Relaxed point defects in HfNb2B4 (Immm)

Each is one defect in a periodic cell, named by the atoms that it adds and removes. Nearby atoms may have rearranged, and its site needn't be the most stable one. Unless it was free, the lattice is the bulk crystal's, which may come from another functional.

One interstitial H atom (B16HHf4Nb8), relaxed in r2SCAN with the lattice free:
29
Lattice="0 6.7282 0.0005 6.3358 10.0923 0.0001 1.5847 11.7738 -7.1095" pbc="T T T"
B 3.17 13.452 -6.194
B 3.175 16.816 -6.194
B 6.339 20.18 -6.198
B 6.339 23.544 -6.203
B 1.607 10.086 -5.254
B 4.733 20.178 -5.253
B 1.592 13.45 -5.225
B 4.749 16.815 -5.224
Nb 3.172 11.769 -4.467
Nb 3.172 15.134 -4.468
Nb 6.34 18.474 -4.487
Nb 6.34 21.885 -4.486
H 6.335 20.18 -3.607
Nb 1.587 6.723 -2.648
Nb 1.607 10.088 -2.629
Nb 4.73 13.451 -2.628
Nb 4.751 16.816 -2.645
B 3.171 8.406 -1.891
B 3.17 11.77 -1.893
B 6.339 15.158 -1.866
B 6.34 18.475 -1.868
B 1.586 5.045 -0.922
B 1.585 8.401 -0.922
B 4.753 11.765 -0.923
B 4.752 15.137 -0.921
Hf 0.004 3.358 -0.006
Hf 0.004 6.725 0.001
Hf 3.167 6.722 -0.003
Hf 3.17 10.089 -0.003
